Relaxed crystal structures

ScGa3O3 (P-4m2), relaxed in r2SCAN:
{"group": "P-4m2", "cell": {"a": 3.071, "c": 10.162}, "sites": [["Sc", "1a", 0, 0, 0], ["Ga", "1c", 0.5, 0.5, 0.5], ["Ga", "2g", 0, 0.5, 0.3103], ["O", "1b", 0.5, 0.5, 0], ["O", "2e", 0, 0, 0.2077]]}

ScGa3O3 (P21/m), relaxed in r2SCAN:
{"group": "P2_1/m", "cell": {"a": 10.38, "b": 3.131, "c": 5.84, "beta": 91.06}, "sites": [["Sc", "2e", 0.1032, 0.75, 0.8289], ["O", "2e", 0.1157, 0.25, 0.6067], ["O", "2e", 0.0987, 0.25, 0.0974], ["O", "2e", 0.3015, 0.75, 0.8688], ["Ga", "2e", 0.217, 0.25, 0.3478], ["Ga", "2e", 0.4025, 0.25, 0.9127], ["Ga", "2e", 0.4177, 0.75, 0.3687]]}

ScGaO3 (C2/m), no spin, relaxed in r2SCAN:
{"group": "C2/m", "cell": {"a": 12.799, "b": 3.167, "c": 5.949, "beta": 102.32}, "sites": [["Ga", "4i", 0.0899, 0, 0.7901], ["Sc", "4i", 0.3446, 0, 0.6895], ["O", "4i", 0.1575, 0, 0.0945], ["O", "4i", 0.1722, 0, 0.5679], ["O", "4i", 0.4884, 0, 0.2544]]}

ScGa3O3 (C2/m), relaxed in r2SCAN:
{"group": "C2/m", "cell": {"a": 107.818, "b": 3.145, "c": 5.875, "beta": 89.26}, "sites": [["Ga", "4i", 0.0102, 0, 0.7463], ["Sc", "4i", 0.5184, 0, 0.2355], ["O", "4i", 0.0184, 0, 0.0165], ["O", "4i", 0.0202, 0, 0.4871], ["O", "4i", 0.5011, 0, 0.7398], ["Ga", "4i", 0.5689, 0, 0.51], ["Sc", "4i", 0.0769, 0, 0.0002], ["O", "4i", 0.577, 0, 0.7807], ["O", "4i", 0.5788, 0, 0.2502], ["O", "4i", 0.0597, 0, 0.5036], ["Ga", "4i", 0.5483, 0, 0.0172], ["Sc", "4i", 0.0403, 0, 0.528], ["O", "4i", 0.5401, 0, 0.7469], ["O", "4i", 0.5384, 0, 0.2766], ["O", "4i", 0.0575, 0, 0.0238], ["Ga", "4i", 0.1278, 0, 0.2721], ["Sc", "4i", 0.6346, 0, 0.7724], ["O", "4i", 0.1361, 0, 0.5429], ["O", "4i", 0.1365, 0, 0.0004], ["O", "4i", 0.6184, 0, 0.2712], ["Ga", "4i", 0.1065, 0, 0.7774], ["Sc", "4i", 0.599, 0, 0.2893], ["O", "4i", 0.0984, 0, 0.508], ["O", "4i", 0.0969, 0, 0.0389], ["O", "4i", 0.6157, 0, 0.7821], ["Ga", "4i", 0.1647, 0, 0.0255], ["Ga", "4i", 0.1648, 0, 0.516], ["Ga", "4i", 0.6859, 0, 0.0119], ["Ga", "4i", 0.686, 0, 0.5166], ["Ga", "4i", 0.2029, 0, 0.26], ["Ga", "4i", 0.2032, 0, 0.7611], ["Ga", "4i", 0.7232, 0, 0.2564], ["Ga", "4i", 0.7235, 0, 0.756], ["Ga", "4i", 0.24, 0, 0.0042], ["Ga", "4i", 0.24, 0, 0.5004]]}

ScGaO3 (P63/mmc), no spin, relaxed in r2SCAN:
{"group": "P6_3/mmc", "cell": {"a": 3.286, "c": 11.754}, "sites": [["Sc", "2a", 0, 0, 0], ["Ga", "2c", "1/3", "2/3", 0.25], ["O", "2b", 0, 0, 0.25], ["O", "4f", "1/3", "2/3", 0.0841]]}

ScGa3O3 (C2/m), relaxed in r2SCAN:
{"group": "C2/m", "cell": {"a": 12.901, "b": 3.177, "c": 11.568, "beta": 122.47}, "sites": [["Ga", "4i", 0.1514, 0, 0.1828], ["Sc", "4i", 0.3823, 0, 0.1032], ["O", "4i", 0.9277, 0, 0.2376], ["O", "4i", 0.1893, 0, 0.0461], ["O", "4i", 0.5581, 0, 0.1417], ["Ga", "4i", 0.2817, 0, 0.4316], ["Ga", "4i", 0.0384, 0, 0.4213]]}

ScGa3O3 (C2/m), relaxed in r2SCAN:
{"group": "C2/m", "cell": {"a": 12.83, "b": 3.169, "c": 49.068, "beta": 96.65}, "sites": [["Ga", "4i", 0.0762, 0, 0.0345], ["Sc", "4i", 0.336, 0, 0.0225], ["O", "4i", 0.8242, 0, 0.0483], ["O", "4i", 0.1692, 0, 0.0082], ["O", "4i", 0.5001, 0, 0.0292], ["Ga", "4i", 0.8776, 0, 0.0846], ["Sc", "4i", 0.6178, 0, 0.0966], ["O", "4i", 0.1295, 0, 0.0708], ["O", "4i", 0.7846, 0, 0.1109], ["O", "4i", 0.4536, 0, 0.0899], ["Ga", "4i", 0.0304, 0, 0.1538], ["Sc", "4i", 0.2899, 0, 0.1416], ["O", "4i", 0.7773, 0, 0.1673], ["O", "4i", 0.123, 0, 0.1273], ["O", "4i", 0.4542, 0, 0.1484], ["Ga", "4i", 0.8314, 0, 0.2035], ["Sc", "4i", 0.5709, 0, 0.216], ["O", "4i", 0.0834, 0, 0.1902], ["O", "4i", 0.7388, 0, 0.2301], ["O", "4i", 0.4072, 0, 0.2086], ["Ga", "4i", 0.9855, 0, 0.2737], ["Sc", "4i", 0.246, 0, 0.2602], ["O", "4i", 0.7405, 0, 0.2871], ["O", "4i", 0.0782, 0, 0.2467], ["O", "4i", 0.4078, 0, 0.266], ["Ga", "4i", 0.0313, 0, 0.3232], ["Ga", "4i", 0.7755, 0, 0.3243], ["Ga", "4i", 0.6379, 0, 0.3568], ["Ga", "4i", 0.4119, 0, 0.3514], ["Ga", "4i", 0.6632, 0, 0.4063], ["Ga", "4i", 0.4229, 0, 0.4015], ["Ga", "4i", 0.2891, 0, 0.4357], ["Ga", "4i", 0.0442, 0, 0.4335], ["Ga", "4i", 0.3082, 0, 0.4856], ["Ga", "4i", 0.0688, 0, 0.4834]]}

ScGa3O3 (C2/m), relaxed in r2SCAN:
{"group": "C2/m", "cell": {"a": 12.97, "b": 3.168, "c": 10.561, "beta": 112.92}, "sites": [["Ga", "4i", 0.9953, 0, 0.1714], ["Sc", "4i", 0.7077, 0, 0.1121], ["O", "4i", 0.2639, 0, 0.2499], ["O", "4i", 0.846, 0, 0.0399], ["O", "4i", 0.5585, 0, 0.1367], ["Ga", "4i", 0.0396, 0, 0.4138], ["Ga", "4i", 0.3043, 0, 0.437]]}

ScGa3O3 (C2/m), relaxed in r2SCAN:
{"group": "C2/m", "cell": {"a": 12.74, "b": 3.162, "c": 29.811, "beta": 96.37}, "sites": [["Sc", "4i", 0.1152, 0, 0.1604], ["Sc", "4i", 0.1637, 0, 0.9633], ["Sc", "4i", 0.2093, 0, 0.7676], ["Ga", "4i", 0.0562, 0, 0.537], ["Ga", "4i", 0.1175, 0, 0.4082], ["Ga", "4i", 0.2716, 0, 0.4671], ["Ga", "4i", 0.2786, 0, 0.3373], ["Ga", "4i", 0.3754, 0, 0.1387], ["Ga", "4i", 0.3889, 0, 0.6641], ["Ga", "4i", 0.4229, 0, 0.9421], ["Ga", "4i", 0.4458, 0, 0.3893], ["Ga", "4i", 0.4686, 0, 0.7432], ["O", "4i", 0.0007, 0, 0.0486], ["O", "4i", 0.0463, 0, 0.7546], ["O", "4i", 0.0489, 0, 0.8518], ["O", "4i", 0.2812, 0, 0.2757], ["O", "4i", 0.2836, 0, 0.1829], ["O", "4i", 0.3225, 0, 0.0791], ["O", "4i", 0.3311, 0, 0.9864], ["O", "4i", 0.3711, 0, 0.8823], ["O", "4i", 0.3786, 0, 0.7894]]}
